Relaxed surfaces of La2Os (Pnma)

Miller indices refer to the conventional cell with roughly a = 7.3 Å, b = 5.4 Å, c = 8.4 Å. A slab's termination, or an adsorbate's site, needn't be the most stable one. Unless it was free, the lattice is the bulk crystal's, which may come from another functional.

A (010) slab (24 La and 12 Os atoms), relaxed in r2SCAN with the first 12 atoms held:
36
Lattice="7.3648 0 0 0 8.6174 0 0 0 28.7236" pbc="T T F"
La 7.191 1.343 13.053
La 3.509 2.966 13.053
Os 1.859 4.957 13.053
La 6.442 5.204 13.053
La 2.76 7.723 13.053
Os 5.542 7.969 13.053
Os 1.823 0.648 15.67
La 4.605 0.895 15.67
La 0.923 3.414 15.67
Os 5.505 3.66 15.67
La 3.856 5.651 15.67
La 0.174 7.275 15.67
La 6.653 5.271 7.484
La 2.971 7.655 7.484
La 6.963 1.235 7.879
La 3.28 3.074 7.879
Os 1.893 5.261 8.354
Os 5.575 7.665 8.354
Os 1.849 0.885 9.879
Os 5.532 3.424 9.879
La 4.087 5.672 10.283
La 0.405 7.254 10.283
La 4.556 0.85 10.431
La 0.874 3.459 10.431
La 6.491 5.159 18.293
La 2.808 7.767 18.293
La 6.96 1.363 18.441
La 3.278 2.945 18.441
Os 1.833 5.193 18.845
Os 5.516 7.733 18.845
Os 1.79 0.952 20.37
Os 5.472 3.357 20.37
La 4.084 5.543 20.845
La 0.402 7.383 20.845
La 4.394 0.962 21.239
La 0.712 3.346 21.239

A (001) slab (16 La and 8 Os atoms), relaxed in r2SCAN:
24
Lattice="5.2334 0 0 0 7.3648 0 0 0 31.2513" pbc="T T F"
La 1.308 7.157 7.892
La 3.925 2.961 8.12
Os 3.925 5.479 8.717
Os 1.308 1.759 9.64
La 1.308 4.479 10.136
La 3.925 7.359 10.523
La 3.925 3.641 12.151
La 1.308 0.963 12.537
Os 1.308 5.53 12.888
Os 3.925 1.88 14.082
La 3.925 6.487 14.392
La 1.308 3.846 14.832
La 1.308 0.164 16.419
La 3.925 2.805 16.859
Os 3.925 5.562 17.17
Os 1.308 1.848 18.364
La 1.308 4.645 18.715
La 3.925 7.324 19.1
La 3.925 3.676 20.728
La 1.308 0.796 21.116
Os 1.308 5.441 21.611
Os 3.925 1.797 22.535
La 3.925 6.644 23.131
La 1.308 3.474 23.36

A (011) slab (24 La and 12 Os atoms), relaxed in r2SCAN:
36
Lattice="7.3648 0 0 0 10.0821 0 0 0 28.2167" pbc="T T F"
La 0.653 0.983 8.035
La 3.03 6.024 8.035
La 4.791 2.808 8.804
La 6.257 7.849 8.804
Os 2.071 2.65 9.254
Os 1.611 7.691 9.254
La 0.578 4.942 10.195
La 3.105 9.983 10.195
Os 5.836 0.169 10.307
Os 5.211 5.21 10.307
La 0.024 1.824 11.555
La 3.658 6.865 11.555
La 3.402 3.269 12.124
La 0.281 8.31 12.124
Os 1.687 4.968 13.209
Os 1.995 10.009 13.209
La 4.711 0.087 13.421
La 6.336 5.128 13.421
La 1.029 2.238 14.796
La 2.654 7.279 14.796
Os 5.678 2.398 15.008
Os 5.37 7.439 15.008
La 3.963 4.096 16.092
La 7.084 9.137 16.092
La 3.707 0.5 16.662
La 7.341 5.541 16.662
Os 2.154 2.156 17.91
Os 1.529 7.197 17.91
La 6.787 2.423 18.021
La 4.26 7.464 18.021
Os 5.294 4.716 18.963
Os 5.754 9.757 18.963
La 2.574 4.557 19.413
La 1.108 9.598 19.413
La 4.335 1.341 20.182
La 6.712 6.382 20.182

A (110) slab (24 La and 12 Os atoms), relaxed in r2SCAN:
36
Lattice="8.6174 0 0 0 9.0349 0 0 0 28.417" pbc="T T F"
La 5.373 8.549 8.287
Os 7.782 0.958 8.424
La 1.108 8.509 8.806
La 5.537 3.387 8.955
La 0.98 3.017 9.15
Os 3.506 2.29 9.963
Os 5.122 6.852 10.242
La 7.722 6.008 10.437
La 2.963 5.463 10.949
La 7.266 0.604 11.193
La 3.427 9.007 11.554
Os 7.99 3.756 11.993
Os 0.767 8.186 12.055
La 5.19 3.063 12.613
La 1.363 2.458 12.927
La 5.678 6.642 13.291
La 0.858 6.013 13.648
Os 4.992 0.802 14.231
Os 3.626 5.261 14.186
La 7.76 0.05 14.769
La 2.94 8.456 15.126
La 7.255 3.605 15.49
La 3.427 3 15.804
Os 0.627 2.307 16.424
Os 7.85 6.912 16.362
La 5.19 6.091 16.863
La 1.352 5.459 17.224
La 5.654 0.6 17.468
La 0.895 0.054 17.98
Os 3.495 8.246 18.175
Os 5.111 3.772 18.454
La 7.638 3.046 19.267
La 3.08 2.676 19.462
La 7.51 6.589 19.611
Os 0.836 5.105 19.993
La 3.244 6.549 20.13
